Relaxed structures from a DFT study of Ti at the coincidence interface of Mo(001) with TiN(001)

They can include metastable forms and reference structures, such as a clean host or a free molecule. Learned potentials proposed many of the starting structures, and made any amorphous part.

A periodic cell (Mo73N36Ti37), relaxed in r2SCAN with the first 26 atoms held:
146
Lattice="6.3013 6.3013 0 -6.3013 6.3013 0 -0.3913 -0.3913 23.6406" pbc="T T T"
Ti 0.128 2.231 19.224
N -2.032 6.373 19.151
Ti 2.118 4.221 19.257
N -4.114 4.291 19.339
Ti 0.077 6.375 19.267
Ti -2.03 8.482 19.267
Ti 2.101 8.51 19.252
Ti 0.106 10.506 19.252
Ti -2.035 4.213 19.351
N 0.045 4.298 19.352
N 4.235 4.281 19.358
N 2.178 6.338 19.358
Ti -4.191 6.37 19.351
Ti 4.269 6.372 19.354
N 0.043 8.448 19.354
N -4.107 8.45 19.352
N 0.029 0.049 19.465
N -2.054 2.132 19.465
Mo -3.588 4.816 21.495
Mo -0.289 4.812 21.5
Mo 2.977 5.08 21.509
Mo -3.592 8.115 21.5
Mo -0.277 8.128 21.508
Mo -0.518 1.585 21.584
Mo 3.044 7.966 21.555
Mo -0.438 11.449 21.555
Mo 0.069 2.173 0.991
Mo -3.086 5.319 0.978
Mo 0.056 5.323 0.972
Mo 3.196 5.299 0.981
Mo -3.08 8.461 0.975
Mo 0.05 8.455 0.974
Mo 3.192 8.471 0.996
Mo 0.066 11.598 0.995
Mo -1.518 3.747 2.527
Mo 1.635 3.739 2.518
Mo -4.659 6.886 2.527
Mo -1.515 6.889 2.51
Mo 1.627 6.887 2.528
Mo -1.518 10.031 2.528
Mo 1.633 10.037 2.537
Mo 4.783 6.887 2.575
Mo 0.062 2.166 4.117
Mo -3.091 5.314 4.134
Mo 0.058 5.323 4.128
Mo 3.208 5.312 4.136
Mo -3.083 8.463 4.129
Mo 0.058 8.463 4.14
Mo 3.201 8.465 4.138
Mo 0.06 11.605 4.138
Mo -1.523 3.748 5.671
Mo 1.647 3.75 5.666
Mo -4.658 6.881 5.67
Mo -1.518 6.888 5.695
Mo 1.64 6.887 5.699
Mo 4.777 6.88 5.687
Mo -1.517 10.045 5.701
Mo 1.637 10.042 5.707
Mo 0.058 2.161 7.185
Mo -3.089 5.315 7.287
Mo 3.215 5.316 7.29
Mo 0.063 5.355 7.282
Mo -3.05 8.468 7.282
Mo 0.061 8.466 7.261
Mo 3.172 8.469 7.285
Mo 0.066 11.578 7.287
Mo -1.384 3.622 8.74
Mo 1.509 3.613 8.735
Mo -4.782 7.02 8.739
Mo 4.907 7.011 8.729
Mo -1.611 6.794 8.877
Mo 1.735 6.804 8.873
Mo -1.6 10.14 8.876
Mo 1.733 10.136 8.892
Mo 0.053 8.456 9.985
Mo 0.026 2.126 10.562
Mo -2.706 8.48 10.639
Mo 2.871 8.477 10.592
Mo 0.076 11.277 10.591
Mo 0.077 5.712 10.65
Mo -2.159 4.403 10.995
Mo 2.246 4.354 11.003
Mo -4.001 6.243 10.995
Ti 4.137 6.237 10.994
Ti 0.062 8.464 12.548
N 0.063 6.354 12.83
N -2.051 8.467 12.825
N 2.172 8.462 12.828
N 0.059 10.575 12.829
N 0.05 2.152 12.899
Ti 0.056 0.107 12.978
Ti -1.995 2.159 12.979
Ti 2.098 2.16 12.989
Ti -4.2 4.203 12.996
Ti 0.057 4.199 12.99
N -2.044 4.266 13.016
N 2.157 4.259 13.029
N -4.139 6.36 13.016
Ti -1.981 6.423 12.999
Ti 2.114 6.421 13.001
N 4.256 6.358 13.006
Ti -1.983 10.517 12.999
Ti -2.04 4.253 15.043
Ti -4.151 6.363 15.043
N -2.045 6.36 15.041
Ti 0.062 6.389 15.041
Ti -2.014 8.467 15.041
N 0.06 8.464 15.031
N -2.056 2.158 15.088
Ti 0.055 2.158 15.121
N -4.141 4.263 15.063
N 0.056 4.273 15.078
Ti 2.153 4.255 15.061
N 4.258 4.265 15.067
N -6.246 6.349 15.088
N 2.162 6.361 15.067
Ti 4.262 6.363 15.056
N -4.131 8.459 15.077
Ti 2.131 8.464 15.069
Ti 0.058 10.535 15.068
Ti 0.039 0.057 17.244
Ti -2.047 2.142 17.244
N 0.056 2.159 17.19
N -2.045 4.249 17.206
Ti -4.127 4.278 17.178
Ti 0.037 4.281 17.196
N 2.159 4.262 17.184
Ti 4.261 4.286 17.195
N -4.156 6.36 17.207
Ti -2.049 6.356 17.183
N 0.065 6.365 17.18
Ti 2.182 6.364 17.194
N 4.262 6.365 17.229
Ti -4.124 8.441 17.196
N -2.04 8.47 17.18
Ti 0.046 8.45 17.202
N 2.159 8.463 17.181
N 0.059 10.562 17.18
Mo -1.912 6.494 22.947
Mo 1.242 3.346 22.991
Mo -1.909 3.368 23.028
Mo -5.038 6.497 23.027
Mo 1.223 6.499 22.99
Mo -1.906 9.629 22.99
Mo 1.233 9.638 23.001
Mo 4.384 6.488 23.177

A periodic cell (Mo73N36Ti37), relaxed in r2SCAN with the first 26 atoms held:
146
Lattice="6.3013 6.3013 0 -6.3013 6.3013 0 -0.3913 -0.3913 23.6406" pbc="T T T"
Ti 0.128 2.231 19.224
N -2.032 6.373 19.151
Ti 2.118 4.221 19.257
N -4.114 4.291 19.339
Ti 0.077 6.375 19.267
Ti -2.03 8.482 19.267
Ti 2.101 8.51 19.252
Ti 0.106 10.506 19.252
Ti -2.035 4.213 19.351
N 0.045 4.298 19.352
N 4.235 4.281 19.358
N 2.178 6.338 19.358
Ti -4.191 6.37 19.351
Ti 4.269 6.372 19.354
N 0.043 8.448 19.354
N -4.107 8.45 19.352
N 0.029 0.049 19.465
N -2.054 2.132 19.465
Mo -3.588 4.816 21.495
Mo -0.289 4.812 21.5
Mo 2.977 5.08 21.509
Mo -3.592 8.115 21.5
Mo -0.277 8.128 21.508
Mo -0.518 1.585 21.584
Mo 3.044 7.966 21.555
Mo -0.438 11.449 21.555
Mo 0.068 2.171 0.992
Mo -3.087 5.318 0.978
Mo 0.055 5.322 0.971
Mo 3.195 5.298 0.98
Mo -3.08 8.459 0.972
Mo 0.049 8.454 0.971
Mo 3.191 8.469 0.994
Mo 0.065 11.596 0.993
Mo -1.519 3.744 2.522
Mo 1.635 3.737 2.513
Mo -4.661 6.884 2.521
Mo -1.517 6.887 2.508
Mo 1.625 6.885 2.526
Mo -1.52 10.029 2.526
Mo 1.631 10.035 2.534
Mo 4.781 6.884 2.568
Mo 0.059 2.162 4.116
Mo -3.093 5.312 4.134
Mo 0.057 5.319 4.125
Mo 3.207 5.31 4.135
Mo -3.086 8.462 4.125
Mo 0.057 8.461 4.131
Mo 3.2 8.463 4.134
Mo 0.058 11.604 4.134
Mo -1.523 3.742 5.66
Mo 1.64 3.744 5.657
Mo -4.664 6.88 5.659
Mo -1.52 6.885 5.696
Mo 1.636 6.885 5.699
Mo 4.775 6.878 5.675
Mo -1.52 10.041 5.7
Mo 1.633 10.038 5.702
Mo 0.058 2.162 7.211
Mo 0.056 8.461 7.242
Mo -3.09 5.313 7.292
Mo 3.209 5.31 7.289
Mo 0.058 5.352 7.28
Mo -3.053 8.463 7.278
Mo 3.169 8.462 7.278
Mo 0.06 11.575 7.28
Mo -1.424 3.648 8.708
Mo 1.545 3.647 8.708
Mo -4.756 6.979 8.709
Mo 4.874 6.978 8.713
Mo -1.593 6.812 8.883
Mo 1.713 6.805 8.88
Mo -1.598 10.116 8.883
Mo 1.716 10.118 8.878
Mo 0.066 8.469 9.99
Ti 0.059 2.158 10.591
Mo 0.061 5.646 10.615
Mo -2.767 8.465 10.607
Mo 2.883 8.461 10.607
Mo 0.059 11.287 10.605
Mo -2.172 4.387 10.992
Mo 2.286 4.392 10.994
Mo -4.017 6.23 10.993
Mo 4.132 6.233 11
Ti 0.06 8.462 12.577
N 0.059 6.345 12.818
N -2.059 8.462 12.815
N 2.176 8.46 12.832
N 0.056 10.579 12.834
N 0.055 2.157 12.89
Ti 0.058 0.113 12.987
Ti -1.989 2.16 12.987
Ti 2.103 2.163 12.99
Ti -4.207 4.195 13.004
Ti 0.06 4.205 12.99
N -2.049 4.268 13.018
N 2.166 4.268 13.027
N -4.137 6.355 13.018
Ti -1.979 6.425 12.992
Ti 2.098 6.424 13.005
N 4.254 6.356 13.031
Ti -1.979 10.501 13.003
Ti -2.04 4.256 15.043
Ti -4.148 6.362 15.043
N -2.044 6.36 15.039
Ti 0.061 6.387 15.044
Ti -2.016 8.465 15.044
N 0.06 8.464 15.027
N -2.054 2.16 15.092
Ti 0.058 2.161 15.111
N -4.14 4.264 15.068
N 0.056 4.275 15.08
Ti 2.155 4.257 15.061
N 4.26 4.265 15.069
N -6.243 6.35 15.093
N 2.163 6.363 15.069
Ti 4.264 6.366 15.061
N -4.129 8.46 15.08
Ti 2.133 8.464 15.071
Ti 0.059 10.537 15.071
Ti 0.041 0.058 17.249
Ti -2.046 2.144 17.249
N 0.057 2.16 17.191
N -2.044 4.25 17.206
Ti -4.126 4.278 17.179
Ti 0.039 4.281 17.199
N 2.159 4.262 17.184
Ti 4.261 4.287 17.198
N -4.155 6.361 17.207
Ti -2.049 6.356 17.184
N 0.065 6.365 17.18
Ti 2.183 6.364 17.197
N 4.263 6.367 17.226
Ti -4.124 8.443 17.198
N -2.04 8.47 17.179
Ti 0.046 8.45 17.202
N 2.159 8.463 17.183
N 0.059 10.563 17.183
Mo -1.912 6.493 22.946
Mo 1.242 3.344 22.988
Mo -1.909 3.368 23.025
Mo -5.038 6.496 23.024
Mo 1.222 6.498 22.988
Mo -1.907 9.628 22.988
Mo 1.233 9.637 22.999
Mo 4.384 6.488 23.173

A slab (Mo73N36Ti37), relaxed in r2SCAN with the first 26 atoms held:
146
Lattice="6.3013 6.3013 0 -6.3013 6.3013 0 0 0 35.49" pbc="T T F"
Ti 0.128 2.231 12.841
N -2.032 6.373 12.768
Ti 2.118 4.221 12.874
Ti 0.077 6.375 12.884
Ti -2.03 8.482 12.884
Ti 2.101 8.51 12.869
Ti 0.106 10.506 12.869
Ti -2.035 4.213 12.968
N -4.114 4.291 12.956
N 0.045 4.298 12.969
N 4.235 4.281 12.975
N 2.178 6.338 12.975
Ti -4.191 6.37 12.968
Ti 4.269 6.372 12.971
N 0.043 8.448 12.971
N -4.107 8.45 12.969
N 0.029 0.049 13.082
N -2.054 2.132 13.082
Mo -3.588 4.816 15.112
Mo -0.289 4.812 15.117
Mo 2.977 5.08 15.126
Mo -3.592 8.115 15.117
Mo -0.277 8.128 15.126
Mo -0.518 1.585 15.201
Mo 3.044 7.966 15.172
Mo -0.438 11.449 15.172
N 0.052 2.156 6.526
N -2.043 4.259 6.495
N 2.16 4.264 6.509
N -4.146 6.362 6.495
N 0.057 6.362 6.499
N 4.258 6.362 6.512
N -2.044 8.463 6.498
N 2.162 8.458 6.517
N 0.053 10.567 6.518
Ti 0.056 0.059 6.684
Ti -2.044 2.161 6.684
Ti 2.158 2.158 6.675
Ti -4.143 4.262 6.677
Ti 0.055 4.263 6.675
Ti 4.256 4.261 6.679
Ti -2.045 6.361 6.652
Ti 2.158 6.36 6.679
Ti 0.056 8.46 6.673
N -2.045 6.361 8.646
N 0.056 0.06 8.691
N -2.043 2.16 8.691
Ti 0.06 2.164 8.718
N 2.158 2.157 8.674
N -4.142 4.264 8.68
Ti -2.045 4.257 8.668
N 0.053 4.262 8.674
Ti 2.15 4.254 8.69
N 4.259 4.261 8.679
Ti -4.149 6.361 8.668
Ti 0.061 6.362 8.677
N 2.157 6.363 8.679
Ti 4.259 6.363 8.691
Ti -2.043 8.465 8.676
N 0.055 8.46 8.669
Ti 2.152 8.468 8.702
Ti 0.062 10.557 8.702
Ti 0.039 0.058 10.831
Ti -2.046 2.143 10.833
N 0.057 2.162 10.809
N -2.043 4.249 10.832
Ti -4.121 4.285 10.791
Ti 0.038 4.279 10.782
N 2.155 4.259 10.808
Ti 4.254 4.294 10.809
Ti -2.057 6.348 10.799
N -4.156 6.362 10.831
N 0.064 6.363 10.811
Ti 2.19 6.358 10.807
Ti -4.126 8.443 10.781
N -2.042 8.47 10.811
Ti 0.047 8.452 10.769
N 2.158 8.463 10.813
N 0.058 10.563 10.813
N 4.263 6.367 10.853
Mo 1.242 3.346 16.612
Mo -1.909 3.366 16.649
Mo -1.914 6.491 16.562
Mo 1.223 6.497 16.61
Mo -1.907 9.628 16.609
Mo 1.232 9.637 16.622
Mo -5.041 6.496 16.651
Mo 4.382 6.487 16.803
Mo -3.481 4.924 18.234
Mo -0.339 4.929 18.231
Mo 2.8 4.905 18.233
Mo -3.476 8.068 18.231
Mo -0.345 8.061 18.227
Mo -0.326 1.778 18.257
Mo 2.794 8.078 18.253
Mo -0.328 11.201 18.251
Mo 1.239 3.344 19.791
Mo -1.913 3.351 19.798
Mo -5.056 6.492 19.799
Mo -1.912 6.494 19.767
Mo 1.231 6.492 19.791
Mo 4.388 6.493 19.849
Mo -1.915 9.637 19.787
Mo 1.237 9.642 19.802
Mo -0.338 1.768 21.391
Mo -3.487 4.916 21.381
Mo -0.338 4.919 21.386
Mo 2.812 4.916 21.384
Mo -3.485 8.067 21.383
Mo -0.341 8.067 21.375
Mo 2.812 8.068 21.398
Mo -0.337 11.217 21.395
Mo -1.914 3.339 22.946
Mo 1.239 3.345 22.943
Mo -5.064 6.489 22.945
Mo -1.909 6.491 22.949
Mo 1.242 6.497 22.965
Mo 4.387 6.494 22.963
Mo -1.909 9.645 22.953
Mo 1.241 9.638 22.968
Mo -0.355 1.768 24.522
Mo -3.484 4.904 24.524
Mo -0.343 4.93 24.532
Mo 2.815 4.929 24.521
Mo -3.461 8.067 24.526
Mo -0.331 8.066 24.507
Mo -0.342 11.207 24.534
Mo 2.805 8.068 24.564
Mo -1.911 3.349 26.115
Mo 1.25 3.347 26.066
Mo -5.051 6.487 26.066
Mo -1.896 6.507 26.144
Mo 4.389 6.486 26.117
Mo -1.893 9.627 26.142
Mo 1.228 6.495 26.151
Mo 1.228 9.641 26.154
Mo -0.423 8.063 27.505
Mo -0.246 1.77 27.633
Mo -0.275 4.811 27.604
Mo 2.747 4.835 27.578
Mo -3.55 4.991 27.579
Mo -3.57 8.067 27.649
Mo -0.274 11.333 27.605
Ti 2.917 8.069 27.653
Mo 1.23 3.362 28.986
Mo -5.067 6.473 28.984

A slab (Mo73N36Ti37), relaxed in r2SCAN with the first 26 atoms held:
146
Lattice="6.3013 6.3013 0 -6.3013 6.3013 0 0 0 35.49" pbc="T T F"
Ti 0.128 2.231 12.841
N -2.032 6.373 12.768
Ti 2.118 4.221 12.874
Ti 0.077 6.375 12.884
Ti -2.03 8.482 12.884
Ti 2.101 8.51 12.869
Ti 0.106 10.506 12.869
Ti -2.035 4.213 12.968
N -4.114 4.291 12.956
N 0.045 4.298 12.969
N 4.235 4.281 12.975
N 2.178 6.338 12.975
Ti -4.191 6.37 12.968
Ti 4.269 6.372 12.971
N 0.043 8.448 12.971
N -4.107 8.45 12.969
N 0.029 0.049 13.082
N -2.054 2.132 13.082
Mo -3.588 4.816 15.112
Mo -0.289 4.812 15.117
Mo 2.977 5.08 15.126
Mo -3.592 8.115 15.117
Mo -0.277 8.128 15.126
Mo -0.518 1.585 15.201
Mo 3.044 7.966 15.172
Mo -0.438 11.449 15.172
N 0.052 2.156 6.526
N -2.043 4.259 6.495
N 2.16 4.264 6.509
N -4.146 6.362 6.495
N 0.057 6.362 6.499
N 4.257 6.362 6.512
N -2.044 8.463 6.498
N 2.162 8.458 6.517
N 0.053 10.567 6.517
Ti 0.056 0.06 6.684
Ti -2.044 2.161 6.684
Ti 2.158 2.159 6.675
Ti -4.143 4.262 6.677
Ti 0.055 4.263 6.675
Ti 4.256 4.261 6.679
Ti -2.045 6.361 6.652
Ti 2.158 6.36 6.679
Ti 0.056 8.46 6.673
N -2.045 6.361 8.646
N 0.056 0.06 8.691
N -2.043 2.16 8.691
Ti 0.06 2.164 8.717
N 2.158 2.157 8.674
N -4.142 4.264 8.68
Ti -2.045 4.257 8.668
N 0.053 4.263 8.674
Ti 2.15 4.254 8.69
N 4.259 4.261 8.678
Ti -4.149 6.361 8.668
Ti 0.061 6.362 8.676
N 2.157 6.363 8.679
Ti 4.259 6.363 8.691
Ti -2.043 8.465 8.676
N 0.055 8.46 8.669
Ti 2.151 8.468 8.702
Ti 0.062 10.557 8.701
Ti 0.039 0.058 10.831
Ti -2.046 2.143 10.833
N 0.057 2.162 10.809
N -2.043 4.249 10.832
Ti -4.121 4.285 10.791
Ti 0.038 4.279 10.782
N 2.155 4.259 10.808
Ti 4.254 4.294 10.809
Ti -2.057 6.348 10.799
N -4.156 6.362 10.831
N 0.064 6.363 10.81
Ti 2.19 6.358 10.807
Ti -4.126 8.443 10.782
N -2.042 8.47 10.811
Ti 0.046 8.452 10.769
N 2.158 8.463 10.813
N 0.058 10.563 10.813
N 4.263 6.367 10.853
Mo 1.241 3.348 16.611
Mo -5.04 6.496 16.65
Mo -1.914 6.492 16.563
Mo 1.223 6.499 16.613
Mo -1.908 9.629 16.61
Mo 1.23 9.638 16.625
Mo -1.911 3.367 16.65
Mo 4.382 6.488 16.805
Mo -3.485 4.926 18.235
Mo -0.342 4.933 18.229
Mo 2.797 4.908 18.234
Mo -3.478 8.069 18.231
Mo -0.347 8.063 18.227
Mo 2.791 8.079 18.247
Mo -0.332 11.203 18.25
Mo -0.33 1.78 18.261
Mo 1.233 3.346 19.789
Mo -1.917 3.353 19.801
Mo -5.061 6.495 19.797
Mo -1.918 6.496 19.769
Mo 1.226 6.493 19.795
Mo -1.921 9.639 19.788
Mo 1.233 9.646 19.805
Mo 4.384 6.495 19.851
Mo -0.345 1.771 21.398
Mo -3.495 4.921 21.386
Mo -0.345 4.921 21.379
Mo 2.803 4.917 21.389
Mo -3.497 8.07 21.381
Mo -0.35 8.07 21.375
Mo 2.805 8.071 21.384
Mo -0.344 11.221 21.389
Mo 1.228 3.348 22.933
Mo -5.074 6.495 22.935
Mo -1.92 3.343 22.956
Mo -1.923 6.496 22.951
Mo 1.23 6.497 22.975
Mo 4.382 6.497 22.971
Mo -1.923 9.647 22.955
Mo 1.229 9.645 22.978
Mo -0.367 1.771 24.549
Mo -3.499 4.91 24.535
Mo -0.357 4.936 24.527
Mo 2.799 4.93 24.532
Mo -3.476 8.069 24.522
Mo -0.337 8.07 24.506
Mo 2.799 8.072 24.511
Mo -0.355 11.208 24.526
Mo -1.947 3.342 26.138
Mo 1.224 3.355 26.06
Mo -5.077 6.487 26.06
Mo -1.9 6.505 26.135
Mo 4.353 6.5 26.139
Mo -1.897 9.637 26.132
Mo 1.224 6.518 26.174
Mo 1.225 9.625 26.175
Mo -0.499 8.071 27.522
Mo 2.865 8.074 27.501
Mo -0.246 4.813 27.59
Mo 2.747 4.815 27.616
Mo -3.551 5.02 27.618
Mo -3.601 8.072 27.645
Mo -0.244 11.335 27.593
Ti -0.298 1.771 27.739
Mo 1.328 3.41 29.004
Mo -4.968 6.431 29.004

A slab (Mo73N36Ti37), relaxed in r2SCAN with the first 26 atoms held:
146
Lattice="6.3013 6.3013 0 -6.3013 6.3013 0 0 0 35.49" pbc="T T F"
Ti 0.128 2.231 12.841
N -2.032 6.373 12.768
Ti 2.118 4.221 12.874
Ti 0.077 6.375 12.884
Ti -2.03 8.482 12.884
Ti 2.101 8.51 12.869
Ti 0.106 10.506 12.869
Ti -2.035 4.213 12.968
N -4.114 4.291 12.956
N 0.045 4.298 12.969
N 4.235 4.281 12.975
N 2.178 6.338 12.975
Ti -4.191 6.37 12.968
Ti 4.269 6.372 12.971
N 0.043 8.448 12.971
N -4.107 8.45 12.969
N 0.029 0.049 13.082
N -2.054 2.132 13.082
Mo -3.588 4.816 15.112
Mo -0.289 4.812 15.117
Mo 2.977 5.08 15.126
Mo -3.592 8.115 15.117
Mo -0.277 8.128 15.126
Mo -0.518 1.585 15.201
Mo 3.044 7.966 15.172
Mo -0.438 11.449 15.172
N 0.052 2.156 6.526
N -2.043 4.259 6.495
N 2.16 4.264 6.509
N -4.146 6.362 6.495
N 0.057 6.362 6.499
N 4.257 6.362 6.512
N -2.044 8.463 6.498
N 2.162 8.458 6.517
N 0.053 10.567 6.518
Ti 0.056 0.059 6.684
Ti -2.044 2.161 6.684
Ti 2.158 2.158 6.675
Ti -4.143 4.262 6.677
Ti 0.055 4.263 6.675
Ti 4.256 4.261 6.679
Ti -2.045 6.362 6.652
Ti 2.158 6.36 6.679
Ti 0.055 8.46 6.673
N -2.045 6.361 8.646
N 0.056 0.061 8.691
N -2.043 2.16 8.691
Ti 0.06 2.164 8.718
N 2.158 2.157 8.674
N -4.142 4.264 8.68
Ti -2.045 4.257 8.668
N 0.053 4.263 8.674
Ti 2.15 4.254 8.69
N 4.259 4.261 8.679
Ti -4.149 6.361 8.668
Ti 0.06 6.362 8.677
N 2.157 6.363 8.679
Ti 4.259 6.363 8.692
Ti -2.043 8.465 8.677
N 0.055 8.46 8.669
Ti 2.151 8.468 8.702
Ti 0.062 10.557 8.702
Ti 0.04 0.058 10.831
Ti -2.046 2.144 10.833
N 0.057 2.162 10.809
N -2.043 4.249 10.831
Ti -4.121 4.285 10.791
Ti 0.038 4.279 10.781
N 2.155 4.259 10.808
Ti 4.254 4.294 10.809
Ti -2.057 6.348 10.799
N -4.156 6.362 10.831
N 0.064 6.363 10.81
Ti 2.19 6.358 10.807
Ti -4.126 8.443 10.782
N -2.042 8.47 10.811
Ti 0.047 8.452 10.77
N 2.158 8.463 10.813
N 0.058 10.563 10.813
N 4.263 6.367 10.853
Mo 1.244 3.349 16.613
Mo -5.036 6.498 16.649
Mo -1.91 6.492 16.563
Mo 1.227 6.5 16.613
Mo -1.904 9.629 16.609
Mo 1.234 9.638 16.623
Mo -1.907 3.367 16.651
Mo 4.386 6.488 16.804
Mo -3.475 4.926 18.234
Mo -0.333 4.932 18.229
Mo 2.806 4.907 18.233
Mo -3.471 8.068 18.233
Mo -0.339 8.063 18.228
Mo 2.8 8.08 18.249
Mo -0.321 1.78 18.258
Mo -0.323 11.203 18.254
Mo 1.247 3.347 19.791
Mo -1.905 3.355 19.804
Mo -5.049 6.495 19.797
Mo -1.906 6.497 19.768
Mo 1.238 6.494 19.796
Mo 4.398 6.495 19.849
Mo -1.907 9.64 19.786
Mo 1.245 9.647 19.802
Mo -0.328 1.77 21.391
Mo -3.48 4.922 21.383
Mo -0.331 4.923 21.379
Mo 2.82 4.918 21.382
Mo -3.479 8.069 21.391
Mo -0.333 8.071 21.375
Mo 2.822 8.072 21.39
Mo -0.327 11.219 21.399
Mo 1.249 3.35 22.941
Mo -5.052 6.498 22.939
Mo -1.899 9.65 22.948
Mo -1.905 3.344 22.961
Mo -1.904 6.495 22.952
Mo 1.25 6.503 22.971
Mo 4.403 6.495 22.963
Mo 1.245 9.651 22.969
Mo -0.345 1.773 24.524
Mo -3.474 4.905 24.532
Mo -0.335 4.94 24.522
Mo 2.825 4.93 24.518
Mo -3.463 8.062 24.536
Mo -0.321 8.075 24.506
Mo 2.812 8.074 24.526
Mo -0.328 11.205 24.562
Mo -1.918 3.341 26.144
Mo 1.25 3.361 26.061
Mo -5.053 6.491 26.071
Mo -1.879 6.51 26.144
Mo 4.376 6.517 26.116
Mo -1.879 9.647 26.133
Mo 1.241 6.511 26.162
Mo 1.251 9.622 26.159
Mo 2.98 8.046 27.531
Mo -0.396 8.07 27.499
Mo -0.225 1.763 27.646
Mo -0.285 4.826 27.592
Mo 2.722 4.859 27.576
Mo -3.585 5.041 27.593
Mo -3.544 8.089 27.667
Ti -0.312 11.298 27.738
Mo 1.222 3.405 28.984
Mo -4.942 6.581 29.012

A slab (Mo74N36Ti37), relaxed in r2SCAN with the first 26 atoms held:
147
Lattice="6.3013 6.3013 0 -6.3013 6.3013 0 0 0 35.49" pbc="T T F"
Ti 0.128 2.231 12.841
N -2.032 6.373 12.768
Ti 2.118 4.221 12.874
Ti 0.077 6.375 12.884
Ti -2.03 8.482 12.884
Ti 2.101 8.51 12.869
Ti 0.106 10.506 12.869
Ti -2.035 4.213 12.968
N -4.114 4.291 12.956
N 0.045 4.298 12.969
N 4.235 4.281 12.975
N 2.178 6.338 12.975
Ti -4.191 6.37 12.968
Ti 4.269 6.372 12.971
N 0.043 8.448 12.971
N -4.107 8.45 12.969
N 0.029 0.049 13.082
N -2.054 2.132 13.082
Mo -3.588 4.816 15.112
Mo -0.289 4.812 15.117
Mo 2.977 5.08 15.126
Mo -3.592 8.115 15.117
Mo -0.277 8.128 15.126
Mo -0.518 1.585 15.201
Mo 3.044 7.966 15.172
Mo -0.438 11.449 15.172
Ti 0.042 2.145 4.718
N -2.06 4.276 6.52
N 2.176 4.28 6.532
N -4.13 6.345 6.52
N 4.241 6.345 6.536
N 0.057 6.37 6.492
N -2.036 8.463 6.492
N 2.15 8.458 6.507
N 0.053 10.555 6.507
Ti -2.127 2.155 6.611
N 0.054 2.158 6.566
Ti 0.054 4.342 6.609
Ti -6.252 6.277 6.611
Ti -4.065 8.46 6.609
Ti -4.138 4.267 6.678
Ti 4.248 4.264 6.681
Ti -2.051 6.356 6.657
Ti 2.161 6.352 6.682
Ti 0.056 8.46 6.674
Ti 0.055 2.159 8.619
N -2.047 6.358 8.649
N 0.055 0.058 8.688
N -2.046 2.16 8.687
N 2.158 2.158 8.669
Ti -2.032 4.242 8.675
Ti 2.137 4.24 8.695
N -4.141 4.265 8.68
N 0.053 4.262 8.669
N 4.256 4.263 8.681
Ti -4.164 6.374 8.675
Ti 0.059 6.357 8.68
N 2.158 6.36 8.681
Ti 4.272 6.377 8.697
Ti -2.049 8.464 8.68
N 0.056 8.461 8.669
Ti 2.161 8.466 8.703
Ti 0.06 10.566 8.702
N 0.057 2.162 10.791
N -2.045 4.25 10.831
Ti -4.123 4.283 10.791
Ti 0.038 4.269 10.796
N 2.157 4.26 10.807
Ti 4.256 4.294 10.81
Ti -2.057 6.349 10.799
N -4.155 6.361 10.831
N 0.064 6.359 10.807
Ti 2.19 6.359 10.809
Ti -4.136 8.443 10.795
N -2.047 8.47 10.808
Ti 0.047 8.452 10.765
N 2.162 8.463 10.81
N 0.057 10.567 10.809
Ti 0.038 0.067 10.854
Ti -2.036 2.142 10.854
N 4.262 6.367 10.854
Mo 1.242 3.347 16.615
Mo -1.913 6.49 16.564
Mo 1.224 6.498 16.613
Mo -1.907 9.628 16.61
Mo 1.232 9.637 16.625
Mo -1.91 3.365 16.653
Mo -5.04 6.496 16.652
Mo 4.382 6.486 16.806
Mo -3.481 4.924 18.234
Mo -0.338 4.931 18.229
Mo 2.801 4.907 18.232
Mo -3.475 8.068 18.231
Mo -0.343 8.061 18.227
Mo 2.795 8.078 18.247
Mo -0.325 1.779 18.258
Mo -0.327 11.201 18.25
Mo 1.24 3.344 19.793
Mo -1.911 3.352 19.804
Mo -5.054 6.493 19.8
Mo -1.912 6.495 19.769
Mo 1.231 6.491 19.797
Mo -1.915 9.637 19.788
Mo 1.238 9.644 19.807
Mo 4.39 6.493 19.854
Mo -0.335 1.77 21.392
Mo -3.486 4.919 21.382
Mo -0.336 4.921 21.38
Mo 2.812 4.917 21.384
Mo -3.485 8.069 21.383
Mo -0.34 8.068 21.375
Mo 2.815 8.07 21.384
Mo -0.335 11.218 21.39
Mo 1.239 3.346 22.943
Mo -5.063 6.493 22.945
Mo -1.911 6.494 22.95
Mo -1.913 3.343 22.96
Mo 1.24 6.497 22.977
Mo 4.389 6.494 22.976
Mo -1.911 9.645 22.954
Mo 1.239 9.642 22.98
Mo -0.357 1.77 24.528
Mo -3.483 4.904 24.528
Mo -0.34 4.937 24.527
Mo 2.815 4.932 24.525
Mo -3.463 8.068 24.528
Mo -0.327 8.069 24.51
Mo 2.803 8.07 24.512
Mo -0.338 11.204 24.527
Mo -1.933 3.335 26.143
Mo 1.24 3.355 26.066
Mo -5.062 6.483 26.065
Mo -1.891 6.504 26.14
Mo 4.367 6.504 26.144
Mo -1.889 9.635 26.137
Mo 1.238 6.512 26.176
Mo 1.239 9.628 26.178
Mo -0.466 8.07 27.526
Mo 2.933 8.07 27.525
Mo -0.246 1.773 27.649
Mo -0.269 4.83 27.593
Mo 2.744 4.818 27.594
Mo -3.553 5.014 27.595
Mo -3.572 8.069 27.648
Mo -0.267 11.318 27.595
Mo 1.238 3.36 28.992
Mo -5.06 6.481 28.99
